Relaxed structures from a DFT study of a neutral Si atom on Ge's site in clean Ge(001)-2×1

They can include metastable forms and reference structures, such as a clean host or a free molecule. Learned potentials proposed many of the starting structures, and made any amorphous part.

A slab (Ge111H16Si), relaxed in r2SCAN+rVV10 with the first 32 atoms held:
128
Lattice="11.3144 0 0 0 11.3144 0 0 0 32.5" pbc="T T F"
H 3.415 0.586 6
H 9.072 0.586 6
H 5.071 2.242 6
H 10.728 2.242 6
H 0.586 3.415 6
H 6.244 3.415 6
H 2.242 5.071 6
H 7.899 5.071 6
H 3.415 6.244 6
H 9.072 6.244 6
H 5.071 7.899 6
H 10.728 7.899 6
H 0.586 9.072 6
H 6.244 9.072 6
H 2.242 10.728 6
H 7.899 10.728 6
Ge 4.243 1.414 7
Ge 9.9 1.414 7
Ge 1.414 4.243 7
Ge 7.072 4.243 7
Ge 4.243 7.072 7
Ge 9.9 7.072 7
Ge 1.414 9.9 7
Ge 7.072 9.9 7
Ge 0 0 8.414
Ge 5.657 0 8.414
Ge 2.829 2.829 8.414
Ge 8.486 2.829 8.414
Ge 0 5.657 8.414
Ge 5.657 5.657 8.414
Ge 2.829 8.486 8.414
Ge 8.486 8.486 8.414
Ge 1.414 1.414 9.818
Ge 7.072 1.414 9.824
Ge 4.243 4.243 9.824
Ge 9.9 4.244 9.818
Ge 1.415 7.072 9.824
Ge 7.072 7.071 9.818
Ge 4.243 9.9 9.818
Ge 9.9 9.9 9.824
Ge 2.829 0 11.226
Ge 8.486 0 11.238
Ge -0.001 2.829 11.226
Ge 5.657 2.828 11.238
Ge 2.829 5.657 11.238
Ge 8.486 5.657 11.227
Ge 0 8.486 11.238
Ge 5.657 8.486 11.226
Ge 4.238 1.41 12.644
Ge 9.905 1.42 12.644
Ge 1.409 4.238 12.644
Ge 7.076 4.247 12.644
Ge 4.248 7.077 12.644
Ge 9.896 7.067 12.645
Ge 1.42 9.905 12.644
Ge 7.067 9.894 12.644
Ge 0.011 0.011 14.055
Ge 2.823 2.825 14.057
Ge 8.489 2.832 14.058
Ge 11.304 5.646 14.057
Ge 5.667 5.668 14.057
Ge 2.833 8.49 14.057
Ge 8.482 8.482 14.058
Ge 5.646 11.303 14.055
Ge 7.065 1.409 15.447
Ge 4.244 4.249 15.448
Ge 1.411 7.067 15.448
Ge 9.904 9.907 15.447
Ge 1.418 1.417 15.492
Ge 9.897 4.239 15.491
Ge 7.076 7.073 15.492
Ge 4.24 9.896 15.492
Ge 5.653 2.828 16.849
Ge 0 8.487 16.849
Ge 2.829 -0.001 16.915
Ge 8.485 0.002 16.852
Ge 0 2.829 16.913
Ge 2.828 5.66 16.856
Ge 8.486 5.656 16.915
Ge 5.659 8.484 16.913
Ge 4.265 1.436 18.299
Ge 9.877 1.394 18.297
Ge 7.046 4.216 18.293
Ge 1.435 4.266 18.298
Ge 4.226 7.048 18.3
Ge 9.926 7.095 18.295
Ge 1.393 9.875 18.296
Ge 7.098 9.919 18.295
Ge 5.719 0.055 19.706
Ge 2.842 2.847 19.712
Ge 8.467 2.814 19.711
Ge 5.608 5.6 19.713
Ge 0.053 5.711 19.713
Ge 2.814 8.468 19.712
Ge 8.504 8.5 19.711
Ge 11.256 11.257 19.706
Ge 1.372 1.401 21.016
Ge 9.886 4.301 21.027
Ge 7.068 7.031 21.029
Ge 4.267 9.932 21.015
Ge 7.098 1.432 21.225
Ge 4.222 4.218 21.226
Ge 1.442 7.09 21.226
Ge 9.881 9.875 21.225
Ge 2.82 0.013 22.408
Ge 11.288 2.849 22.405
Si 8.479 5.668 22.392
Ge 5.657 8.481 22.404
Ge 5.665 2.828 22.672
Ge 2.833 5.652 22.682
Ge 0.003 8.478 22.672
Ge 8.49 11.309 22.68
Ge 7.097 4.402 23.939
Ge 9.906 6.89 23.947
Ge 4.284 1.262 24.013
Ge 10.071 1.357 24.016
Ge 1.265 4.26 24.002
Ge 4.413 7.021 24.011
Ge 6.921 9.924 24.008
Ge 1.406 10.032 24.004
Ge 2.142 2.121 24.792
Ge 9.219 3.508 24.769
Ge 7.785 7.775 24.772
Ge 3.547 9.162 24.791
Ge 0.464 0.419 25.616
Ge 10.871 5.225 25.592
Ge 6.131 6.059 25.592
Ge 5.223 10.866 25.616

A slab (Ge111H16Si), relaxed in r2SCAN+rVV10 with the first 32 atoms held:
128
Lattice="11.3144 0 0 0 11.3144 0 0 0 32.5" pbc="T T F"
H 3.415 0.586 6
H 9.072 0.586 6
H 5.071 2.242 6
H 10.728 2.242 6
H 0.586 3.415 6
H 6.244 3.415 6
H 2.242 5.071 6
H 7.899 5.071 6
H 3.415 6.244 6
H 9.072 6.244 6
H 5.071 7.899 6
H 10.728 7.899 6
H 0.586 9.072 6
H 6.244 9.072 6
H 2.242 10.728 6
H 7.899 10.728 6
Ge 4.243 1.414 7
Ge 9.9 1.414 7
Ge 1.414 4.243 7
Ge 7.072 4.243 7
Ge 4.243 7.072 7
Ge 9.9 7.072 7
Ge 1.414 9.9 7
Ge 7.072 9.9 7
Ge 0 0 8.414
Ge 5.657 0 8.414
Ge 2.829 2.829 8.414
Ge 8.486 2.829 8.414
Ge 0 5.657 8.414
Ge 5.657 5.657 8.414
Ge 2.829 8.486 8.414
Ge 8.486 8.486 8.414
Ge 1.415 1.415 9.818
Ge 7.072 1.414 9.824
Ge 4.243 4.243 9.826
Ge 9.9 4.243 9.817
Ge 1.414 7.071 9.824
Ge 7.072 7.072 9.818
Ge 4.243 9.9 9.817
Ge 9.9 9.9 9.825
Ge 2.829 0 11.225
Ge 8.486 0 11.238
Ge 0 2.829 11.225
Ge 5.658 2.828 11.239
Ge 2.828 5.658 11.239
Ge 8.486 5.657 11.225
Ge 0 8.486 11.238
Ge 5.657 8.486 11.225
Ge 4.238 1.407 12.644
Ge 9.906 1.42 12.644
Ge 1.408 4.238 12.645
Ge 7.077 4.248 12.644
Ge 4.248 7.078 12.644
Ge 9.895 7.065 12.643
Ge 1.42 9.906 12.644
Ge 7.066 9.895 12.644
Ge 0.005 0.005 14.056
Ge 2.817 2.817 14.054
Ge 8.499 2.841 14.057
Ge 5.661 5.662 14.056
Ge 11.308 5.652 14.059
Ge 2.841 8.499 14.057
Ge 8.474 8.474 14.054
Ge 5.652 11.308 14.059
Ge 7.076 1.42 15.444
Ge 4.238 4.238 15.444
Ge 1.419 7.077 15.444
Ge 9.895 9.896 15.443
Ge 1.412 1.411 15.491
Ge 9.904 4.246 15.498
Ge 7.068 7.067 15.491
Ge 4.247 9.903 15.498
Ge 8.485 0 16.845
Ge 5.657 2.83 16.847
Ge 2.828 5.657 16.846
Ge 0 8.487 16.845
Ge 2.829 0.005 16.918
Ge 0.006 2.828 16.918
Ge 8.481 5.657 16.918
Ge 5.658 8.48 16.918
Ge 4.268 1.445 18.299
Ge 9.877 1.389 18.291
Ge 7.04 4.219 18.301
Ge 1.446 4.267 18.299
Ge 4.22 7.038 18.299
Ge 9.926 7.095 18.291
Ge 1.391 9.876 18.293
Ge 7.096 9.924 18.292
Ge 5.676 0.019 19.705
Ge 8.427 2.768 19.703
Ge 2.91 2.908 19.726
Ge 5.617 5.617 19.732
Ge 0.019 5.676 19.706
Ge 2.77 8.425 19.703
Ge 8.543 8.542 19.702
Ge 11.298 11.299 19.705
Ge 1.441 1.45 21.003
Ge 9.87 4.221 21.005
Ge 7.088 7.097 21.003
Ge 4.213 9.878 21.005
Ge 7.044 1.395 21.225
Si 4.266 4.262 21.22
Ge 1.399 7.04 21.225
Ge 9.925 9.921 21.225
Ge 2.82 0.003 22.394
Ge 11.311 2.832 22.395
Ge 8.481 5.664 22.396
Ge 5.656 8.492 22.397
Ge 5.635 2.85 22.649
Ge 2.855 5.63 22.649
Ge 8.485 0 22.677
Ge 0.005 8.48 22.676
Ge 4.093 1.438 23.987
Ge 9.881 1.562 23.997
Ge 1.457 4.08 23.993
Ge 7.22 4.211 23.989
Ge 9.752 7.091 23.999
Ge 4.225 7.211 23.987
Ge 7.11 9.74 24.005
Ge 1.571 9.867 23.999
Ge 0.704 0.691 24.785
Ge 10.63 4.952 24.771
Ge 6.362 6.348 24.783
Ge 4.969 10.612 24.77
Ge 2.397 2.38 25.606
Ge 8.931 3.268 25.595
Ge 8.054 8.036 25.614
Ge 3.28 8.919 25.595

A slab (Ge111H16Si), relaxed in r2SCAN+rVV10 with the first 32 atoms held:
128
Lattice="11.3144 0 0 0 11.3144 0 0 0 32.5" pbc="T T F"
H 3.415 0.586 6
H 9.072 0.586 6
H 5.071 2.242 6
H 10.728 2.242 6
H 0.586 3.415 6
H 6.244 3.415 6
H 2.242 5.071 6
H 7.899 5.071 6
H 3.415 6.244 6
H 9.072 6.244 6
H 5.071 7.899 6
H 10.728 7.899 6
H 0.586 9.072 6
H 6.244 9.072 6
H 2.242 10.728 6
H 7.899 10.728 6
Ge 4.243 1.414 7
Ge 9.9 1.414 7
Ge 1.414 4.243 7
Ge 7.072 4.243 7
Ge 4.243 7.072 7
Ge 9.9 7.072 7
Ge 1.414 9.9 7
Ge 7.072 9.9 7
Ge 0 0 8.414
Ge 5.657 0 8.414
Ge 2.829 2.829 8.414
Ge 8.486 2.829 8.414
Ge 0 5.657 8.414
Ge 5.657 5.657 8.414
Ge 2.829 8.486 8.414
Ge 8.486 8.486 8.414
Ge 1.414 1.414 9.818
Ge 7.072 1.414 9.824
Ge 4.243 4.243 9.825
Ge 9.9 4.243 9.817
Ge 1.414 7.072 9.824
Ge 7.071 7.071 9.818
Ge 4.243 9.9 9.817
Ge 9.9 9.9 9.825
Ge 2.829 0 11.225
Ge 8.486 0 11.238
Ge 0 2.829 11.225
Ge 5.658 2.828 11.239
Ge 2.828 5.658 11.239
Ge 8.486 5.657 11.225
Ge 0 8.486 11.238
Ge 5.657 8.486 11.225
Ge 4.238 1.408 12.645
Ge 9.905 1.42 12.644
Ge 1.408 4.237 12.644
Ge 7.078 4.248 12.644
Ge 4.247 7.078 12.645
Ge 9.895 7.066 12.644
Ge 1.42 9.905 12.643
Ge 7.066 9.894 12.643
Ge 0.012 0.012 14.054
Ge 2.824 2.824 14.056
Ge 8.492 2.834 14.059
Ge 11.301 5.645 14.057
Ge 5.669 5.668 14.054
Ge 2.833 8.492 14.059
Ge 8.481 8.481 14.056
Ge 5.646 11.301 14.057
Ge 7.065 1.41 15.444
Ge 4.247 4.249 15.444
Ge 1.408 7.067 15.444
Ge 9.904 9.906 15.443
Ge 1.419 1.417 15.491
Ge 9.898 4.238 15.498
Ge 7.076 7.073 15.491
Ge 4.24 9.896 15.498
Ge 8.486 0.002 16.846
Ge 5.654 2.829 16.846
Ge 2.828 5.66 16.847
Ge 11.311 8.486 16.845
Ge 2.83 0.004 16.918
Ge 0.007 2.828 16.918
Ge 8.482 5.656 16.918
Ge 5.659 8.48 16.918
Ge 4.267 1.444 18.301
Ge 9.878 1.39 18.293
Ge 7.041 4.216 18.297
Ge 1.449 4.266 18.299
Ge 4.221 7.04 18.301
Ge 9.924 7.094 18.293
Ge 1.391 9.873 18.29
Ge 7.098 9.923 18.291
Ge 5.719 0.058 19.703
Ge 8.467 2.81 19.706
Ge 2.869 2.869 19.731
Ge 5.579 5.574 19.726
Ge 0.062 5.715 19.703
Ge 2.81 8.467 19.705
Ge 8.501 8.501 19.706
Ge 11.26 11.255 19.702
Ge 1.383 1.404 21.003
Ge 9.915 4.28 21.005
Ge 7.028 7.05 21.005
Ge 4.257 9.938 21.005
Ge 7.094 1.439 21.225
Si 4.226 4.216 21.22
Ge 1.449 7.084 21.225
Ge 9.882 9.872 21.225
Ge 2.816 0.015 22.397
Ge 11.298 2.835 22.396
Ge 8.477 5.675 22.397
Ge 5.643 8.496 22.396
Ge 5.64 2.846 22.649
Ge 2.858 5.625 22.648
Ge 0.011 8.478 22.677
Ge 8.489 11.31 22.676
Ge 4.29 1.254 23.994
Ge 10.067 1.366 24.005
Ge 1.284 4.245 23.982
Ge 7.057 4.385 23.986
Ge 9.95 6.904 24.005
Ge 4.412 7.017 23.996
Ge 6.934 9.904 23.992
Ge 1.406 10.041 23.996
Ge 2.152 2.109 24.78
Ge 9.197 3.506 24.771
Ge 7.81 7.767 24.783
Ge 3.545 9.158 24.771
Ge 0.459 0.423 25.612
Ge 10.896 5.191 25.597
Ge 6.116 6.08 25.605
Ge 5.232 10.854 25.596

A slab (Ge111H16Si), relaxed in r2SCAN+rVV10 with the first 32 atoms held:
128
Lattice="11.3144 0 0 0 11.3144 0 0 0 32.5" pbc="T T F"
H 3.415 0.586 6
H 9.072 0.586 6
H 5.071 2.242 6
H 10.728 2.242 6
H 0.586 3.415 6
H 6.244 3.415 6
H 2.242 5.071 6
H 7.899 5.071 6
H 3.415 6.244 6
H 9.072 6.244 6
H 5.071 7.899 6
H 10.728 7.899 6
H 0.586 9.072 6
H 6.244 9.072 6
H 2.242 10.728 6
H 7.899 10.728 6
Ge 4.243 1.414 7
Ge 9.9 1.414 7
Ge 1.414 4.243 7
Ge 7.072 4.243 7
Ge 4.243 7.072 7
Ge 9.9 7.072 7
Ge 1.414 9.9 7
Ge 7.072 9.9 7
Ge 0 0 8.414
Ge 5.657 0 8.414
Ge 2.829 2.829 8.414
Ge 8.486 2.829 8.414
Ge 0 5.657 8.414
Ge 5.657 5.657 8.414
Ge 2.829 8.486 8.414
Ge 8.486 8.486 8.414
Ge 1.415 1.415 9.818
Ge 7.071 1.414 9.824
Ge 4.243 4.243 9.824
Ge 9.9 4.243 9.818
Ge 1.414 7.071 9.824
Ge 7.072 7.072 9.819
Ge 4.243 9.9 9.818
Ge 9.9 9.9 9.824
Ge 2.829 0 11.226
Ge 8.486 0 11.238
Ge 0 2.829 11.226
Ge 5.657 2.829 11.237
Ge 2.829 5.657 11.238
Ge 8.486 5.656 11.226
Ge 0 8.486 11.237
Ge 5.656 8.487 11.226
Ge 4.239 1.409 12.644
Ge 9.905 1.419 12.644
Ge 1.409 4.239 12.644
Ge 7.077 4.247 12.645
Ge 4.247 7.077 12.644
Ge 9.896 7.066 12.644
Ge 1.419 9.905 12.644
Ge 7.066 9.896 12.645
Ge 0.004 0.004 14.057
Ge 2.818 2.817 14.055
Ge 8.497 2.837 14.057
Ge 5.662 5.662 14.056
Ge 11.312 5.653 14.059
Ge 2.838 8.497 14.057
Ge 8.474 8.474 14.055
Ge 5.653 11.312 14.059
Ge 4.238 4.239 15.444
Ge 9.894 9.895 15.445
Ge 1.411 1.411 15.491
Ge 7.076 1.419 15.452
Ge 9.905 4.245 15.491
Ge 1.418 7.077 15.452
Ge 7.068 7.068 15.492
Ge 4.246 9.904 15.491
Ge 2.829 0 16.913
Ge 0.001 2.828 16.913
Ge 5.657 2.834 16.851
Ge 2.832 5.658 16.851
Ge 8.487 5.656 16.912
Ge 5.657 8.486 16.912
Ge 11.309 8.488 16.853
Ge 8.486 11.309 16.853
Ge 4.268 1.439 18.292
Ge 9.878 1.388 18.294
Ge 7.048 4.225 18.299
Ge 1.439 4.267 18.293
Ge 4.225 7.047 18.297
Ge 9.918 7.095 18.299
Ge 1.39 9.878 18.296
Ge 7.096 9.916 18.3
Ge 5.676 0.019 19.706
Ge 8.428 2.769 19.704
Ge 2.891 2.89 19.705
Ge 0.019 5.676 19.706
Ge 5.661 5.661 19.724
Ge 2.771 8.426 19.704
Ge 8.519 8.517 19.727
Ge 11.294 11.294 19.712
Ge 1.438 1.447 21.011
Ge 9.865 4.228 21.006
Si 7.088 7.095 21.004
Ge 4.221 9.873 21.006
Ge 7.051 1.389 21.226
Ge 4.275 4.271 21.224
Ge 1.393 7.047 21.226
Ge 9.917 9.914 21.226
Ge 2.829 0 22.403
Ge 11.307 2.84 22.404
Ge 8.457 5.688 22.365
Ge 5.68 8.467 22.366
Ge 5.659 2.827 22.676
Ge 2.833 5.655 22.676
Ge 0 8.483 22.677
Ge 8.488 11.31 22.678
Ge 4.098 1.437 24.006
Ge 9.88 1.561 24.002
Ge 1.455 4.086 24.011
Ge 7.233 4.22 23.985
Ge 9.741 7.086 23.981
Ge 4.234 7.224 23.982
Ge 7.103 9.729 23.986
Ge 1.57 9.866 24.004
Ge 0.703 0.69 24.791
Ge 10.621 4.947 24.771
Ge 6.365 6.352 24.784
Ge 4.964 10.605 24.771
Ge 2.395 2.379 25.615
Ge 8.928 3.271 25.597
Ge 8.057 8.041 25.609
Ge 3.284 8.916 25.597

A slab (Ge111H16Si), relaxed in r2SCAN+rVV10 with the first 32 atoms held:
128
Lattice="11.3144 0 0 0 11.3144 0 0 0 32.5" pbc="T T F"
H 3.415 0.586 6
H 9.072 0.586 6
H 5.071 2.242 6
H 10.728 2.242 6
H 0.586 3.415 6
H 6.244 3.415 6
H 2.242 5.071 6
H 7.899 5.071 6
H 3.415 6.244 6
H 9.072 6.244 6
H 5.071 7.899 6
H 10.728 7.899 6
H 0.586 9.072 6
H 6.244 9.072 6
H 2.242 10.728 6
H 7.899 10.728 6
Ge 4.243 1.414 7
Ge 9.9 1.414 7
Ge 1.414 4.243 7
Ge 7.072 4.243 7
Ge 4.243 7.072 7
Ge 9.9 7.072 7
Ge 1.414 9.9 7
Ge 7.072 9.9 7
Ge 0 0 8.414
Ge 5.657 0 8.414
Ge 2.829 2.829 8.414
Ge 8.486 2.829 8.414
Ge 0 5.657 8.414
Ge 5.657 5.657 8.414
Ge 2.829 8.486 8.414
Ge 8.486 8.486 8.414
Ge 1.414 1.414 9.818
Ge 7.072 1.414 9.824
Ge 4.243 4.243 9.824
Ge 9.9 4.243 9.818
Ge 1.415 7.071 9.824
Ge 7.071 7.071 9.819
Ge 4.243 9.901 9.818
Ge 9.9 9.9 9.824
Ge 2.829 0 11.226
Ge 8.486 0 11.237
Ge -0.001 2.829 11.226
Ge 5.658 2.829 11.237
Ge 2.829 5.657 11.237
Ge 8.487 5.657 11.227
Ge 0 8.485 11.237
Ge 5.656 8.486 11.226
Ge 4.238 1.41 12.644
Ge 9.904 1.419 12.644
Ge 1.41 4.237 12.643
Ge 7.077 4.247 12.644
Ge 4.247 7.077 12.645
Ge 9.896 7.066 12.645
Ge 1.42 9.904 12.643
Ge 7.066 9.896 12.644
Ge 0.011 0.011 14.054
Ge 2.824 2.825 14.056
Ge 8.489 2.831 14.058
Ge 11.306 5.646 14.057
Ge 5.669 5.669 14.054
Ge 2.831 8.49 14.058
Ge 8.481 8.481 14.056
Ge 5.646 11.305 14.057
Ge 4.247 4.249 15.445
Ge 9.903 9.906 15.444
Ge 1.419 1.417 15.49
Ge 7.065 1.411 15.452
Ge 9.898 4.238 15.49
Ge 1.409 7.067 15.451
Ge 7.076 7.074 15.491
Ge 4.24 9.896 15.49
Ge 2.829 -0.001 16.912
Ge 0.002 2.827 16.913
Ge 5.654 2.834 16.853
Ge 2.834 5.659 16.853
Ge 8.488 5.654 16.912
Ge 5.658 8.486 16.912
Ge 11.307 8.486 16.85
Ge 8.485 11.312 16.851
Ge 4.265 1.437 18.295
Ge 9.878 1.389 18.294
Ge 7.048 4.223 18.298
Ge 1.441 4.264 18.293
Ge 4.228 7.047 18.301
Ge 9.918 7.093 18.298
Ge 1.39 9.873 18.29
Ge 7.097 9.917 18.296
Ge 5.717 0.057 19.703
Ge 2.848 2.848 19.711
Ge 8.467 2.81 19.706
Ge 5.627 5.622 19.726
Ge 0.06 5.714 19.704
Ge 2.809 8.467 19.705
Ge 8.482 8.481 19.723
Ge 11.255 11.25 19.704
Ge 1.376 1.395 21.011
Ge 9.909 4.284 21.006
Si 7.042 7.06 21.004
Ge 4.263 9.929 21.005
Ge 7.098 1.433 21.225
Ge 4.231 4.223 21.225
Ge 1.442 7.09 21.225
Ge 9.874 9.865 21.223
Ge 2.824 0.008 22.404
Ge 11.295 2.841 22.403
Ge 8.45 5.694 22.367
Ge 5.666 8.467 22.363
Ge 5.664 2.825 22.677
Ge 2.835 5.651 22.677
Ge 0.005 8.481 22.676
Ge 8.49 11.306 22.675
Ge 4.291 1.249 24.009
Ge 10.062 1.365 24.012
Ge 1.277 4.249 23.997
Ge 7.066 4.395 23.979
Ge 9.938 6.9 23.989
Ge 4.419 7.032 23.987
Ge 6.926 9.895 23.976
Ge 1.4 10.039 24.004
Ge 2.151 2.112 24.789
Ge 9.204 3.512 24.769
Ge 7.804 7.764 24.778
Ge 3.546 9.171 24.771
Ge 0.458 0.426 25.615
Ge 10.884 5.201 25.597
Ge 6.11 6.078 25.607
Ge 5.24 10.846 25.597

A slab (Ge111H16Si), relaxed in r2SCAN+rVV10 with the first 32 atoms held:
128
Lattice="11.3144 0 0 0 11.3144 0 0 0 32.5" pbc="T T F"
H 3.415 0.586 6
H 9.072 0.586 6
H 5.071 2.242 6
H 10.728 2.242 6
H 0.586 3.415 6
H 6.244 3.415 6
H 2.242 5.071 6
H 7.899 5.071 6
H 3.415 6.244 6
H 9.072 6.244 6
H 5.071 7.899 6
H 10.728 7.899 6
H 0.586 9.072 6
H 6.244 9.072 6
H 2.242 10.728 6
H 7.899 10.728 6
Ge 4.243 1.414 7
Ge 9.9 1.414 7
Ge 1.414 4.243 7
Ge 7.072 4.243 7
Ge 4.243 7.072 7
Ge 9.9 7.072 7
Ge 1.414 9.9 7
Ge 7.072 9.9 7
Ge 0 0 8.414
Ge 5.657 0 8.414
Ge 2.829 2.829 8.414
Ge 8.486 2.829 8.414
Ge 0 5.657 8.414
Ge 5.657 5.657 8.414
Ge 2.829 8.486 8.414
Ge 8.486 8.486 8.414
Ge 1.415 1.415 9.818
Ge 7.072 1.413 9.825
Ge 4.242 4.243 9.825
Ge 9.901 4.242 9.818
Ge 1.414 7.071 9.824
Ge 7.071 7.073 9.818
Ge 4.243 9.9 9.818
Ge 9.9 9.9 9.824
Ge 2.829 0 11.225
Ge 0.002 2.829 11.227
Ge 5.657 2.829 11.237
Ge 2.827 5.657 11.239
Ge 8.485 5.657 11.224
Ge 0 8.485 11.237
Ge 5.658 8.488 11.227
Ge 8.486 11.313 11.239
Ge 4.239 1.409 12.642
Ge 9.906 1.419 12.642
Ge 1.409 4.238 12.649
Ge 7.076 4.248 12.643
Ge 4.248 7.077 12.642
Ge 9.895 7.065 12.642
Ge 1.419 9.906 12.642
Ge 7.066 9.895 12.649
Ge 0.005 0.004 14.055
Ge 5.653 0.001 14.06
Ge 2.823 2.817 14.058
Ge 8.498 2.839 14.053
Ge 5.661 5.662 14.055
Ge 11.305 5.653 14.059
Ge 2.84 8.498 14.052
Ge 8.474 8.469 14.058
Ge 7.076 1.427 15.449
Ge 4.245 4.238 15.45
Ge 1.418 7.077 15.441
Ge 9.895 9.895 15.442
Ge 1.412 1.41 15.489
Ge 9.897 4.246 15.495
Ge 7.068 7.061 15.496
Ge 4.247 9.904 15.489
Ge 8.485 0.001 16.843
Ge 2.828 5.658 16.843
Ge 11.311 8.483 16.843
Ge 2.832 0.003 16.91
Ge 0 2.828 16.91
Ge 5.681 2.852 16.867
Ge 8.464 5.634 16.932
Ge 5.658 8.485 16.91
Ge 4.275 1.444 18.289
Ge 9.87 1.396 18.289
Si 7.049 4.219 18.288
Ge 1.438 4.267 18.29
Ge 4.226 7.039 18.288
Ge 9.919 7.089 18.288
Ge 1.39 9.875 18.289
Ge 7.096 9.924 18.29
Ge 5.675 0.019 19.704
Ge 8.404 2.793 19.677
Ge 2.889 2.887 19.7
Ge 5.662 5.614 19.677
Ge 0.017 5.676 19.704
Ge 2.773 8.422 19.7
Ge 8.546 8.543 19.701
Ge 11.292 11.298 19.701
Ge 1.436 1.442 20.999
Ge 9.863 4.221 20.996
Ge 7.093 7.092 20.992
Ge 4.213 9.877 21.002
Ge 7.05 1.398 21.215
Ge 4.276 4.264 21.214
Ge 1.393 7.047 21.222
Ge 9.925 9.922 21.222
Ge 2.822 0.004 22.394
Ge 11.305 2.831 22.386
Ge 8.481 5.662 22.395
Ge 5.653 8.482 22.385
Ge 8.487 0.003 22.667
Ge 5.659 2.827 22.675
Ge 2.836 5.655 22.667
Ge 0.003 8.484 22.675
Ge 4.092 1.435 23.996
Ge 9.88 1.564 23.994
Ge 1.446 4.083 23.986
Ge 7.231 4.21 24.001
Ge 9.75 7.095 23.997
Ge 4.226 7.219 23.994
Ge 7.103 9.74 23.986
Ge 1.573 9.867 24
Ge 0.704 0.692 24.781
Ge 10.624 4.955 24.774
Ge 6.363 6.349 24.784
Ge 4.964 10.608 24.773
Ge 2.39 2.386 25.601
Ge 8.938 3.266 25.604
Ge 8.051 8.047 25.605
Ge 3.28 8.921 25.602

A slab (Ge111H16Si), relaxed in r2SCAN+rVV10 with the first 32 atoms held:
128
Lattice="11.3144 0 0 0 11.3144 0 0 0 32.5" pbc="T T F"
H 3.415 0.586 6
H 9.072 0.586 6
H 5.071 2.242 6
H 10.728 2.242 6
H 0.586 3.415 6
H 6.244 3.415 6
H 2.242 5.071 6
H 7.899 5.071 6
H 3.415 6.244 6
H 9.072 6.244 6
H 5.071 7.899 6
H 10.728 7.899 6
H 0.586 9.072 6
H 6.244 9.072 6
H 2.242 10.728 6
H 7.899 10.728 6
Ge 4.243 1.414 7
Ge 9.9 1.414 7
Ge 1.414 4.243 7
Ge 7.072 4.243 7
Ge 4.243 7.072 7
Ge 9.9 7.072 7
Ge 1.414 9.9 7
Ge 7.072 9.9 7
Ge 0 0 8.414
Ge 5.657 0 8.414
Ge 2.829 2.829 8.414
Ge 8.486 2.829 8.414
Ge 0 5.657 8.414
Ge 5.657 5.657 8.414
Ge 2.829 8.486 8.414
Ge 8.486 8.486 8.414
Ge 1.414 1.414 9.818
Ge 7.072 1.413 9.825
Ge 4.242 4.243 9.825
Ge 9.901 4.243 9.818
Ge 1.414 7.071 9.824
Ge 7.071 7.072 9.818
Ge 4.243 9.901 9.818
Ge 9.9 9.9 9.824
Ge 2.829 0.001 11.225
Ge 0.001 2.829 11.227
Ge 5.658 2.829 11.237
Ge 2.827 5.657 11.239
Ge 8.486 5.657 11.224
Ge 0 8.485 11.237
Ge 5.657 8.488 11.227
Ge 8.486 11.312 11.239
Ge 4.238 1.41 12.643
Ge 9.905 1.419 12.642
Ge 1.41 4.237 12.649
Ge 7.077 4.248 12.642
Ge 4.247 7.077 12.642
Ge 9.894 7.066 12.643
Ge 1.42 9.905 12.641
Ge 7.067 9.894 12.649
Ge 0.012 0.011 14.053
Ge 2.829 2.824 14.06
Ge 8.49 2.833 14.055
Ge 11.298 5.645 14.058
Ge 5.668 5.669 14.053
Ge 2.832 8.491 14.054
Ge 8.481 8.476 14.06
Ge 5.646 11.308 14.058
Ge 7.065 1.417 15.449
Ge 4.254 4.249 15.449
Ge 1.408 7.067 15.442
Ge 9.904 9.906 15.442
Ge 1.419 1.417 15.489
Ge 9.891 4.238 15.496
Ge 7.076 7.067 15.496
Ge 4.24 9.896 15.489
Ge 8.486 0.003 16.843
Ge 2.829 5.66 16.844
Ge 11.308 8.482 16.843
Ge 2.833 0.001 16.91
Ge 0.001 2.827 16.91
Ge 5.678 2.852 16.867
Ge 8.464 5.633 16.932
Ge 5.659 8.485 16.91
Ge 4.273 1.443 18.29
Ge 9.871 1.396 18.291
Si 7.048 4.217 18.286
Ge 1.441 4.266 18.289
Ge 4.227 7.041 18.291
Ge 9.918 7.087 18.29
Ge 1.391 9.873 18.287
Ge 7.098 9.923 18.289
Ge 5.718 0.058 19.701
Ge 2.847 2.846 19.703
Ge 8.442 2.834 19.678
Ge 5.624 5.572 19.676
Ge 0.06 5.715 19.701
Ge 2.812 8.465 19.702
Ge 8.505 8.503 19.704
Ge 11.254 11.255 19.699
Ge 1.377 1.398 21.001
Ge 9.906 4.28 20.994
Ge 7.035 7.048 20.995
Ge 4.256 9.937 21.002
Ge 7.099 1.441 21.214
Ge 4.233 4.214 21.214
Ge 1.443 7.09 21.222
Ge 9.882 9.872 21.222
Ge 2.817 0.015 22.397
Ge 11.291 2.836 22.385
Ge 8.477 5.673 22.397
Ge 5.64 8.487 22.386
Ge 5.665 2.823 22.675
Ge 2.84 5.649 22.666
Ge 0.008 8.481 22.675
Ge 8.492 11.313 22.666
Ge 4.295 1.244 24.005
Ge 10.065 1.371 24
Ge 1.276 4.242 23.976
Ge 7.063 4.386 23.996
Ge 9.953 6.902 24.004
Ge 4.409 7.025 24.001
Ge 6.932 9.901 23.977
Ge 1.405 10.043 23.997
Ge 2.153 2.107 24.776
Ge 9.203 3.511 24.78
Ge 7.813 7.767 24.775
Ge 3.545 9.165 24.777
Ge 0.457 0.428 25.606
Ge 10.902 5.193 25.601
Ge 6.117 6.086 25.607
Ge 5.241 10.846 25.598
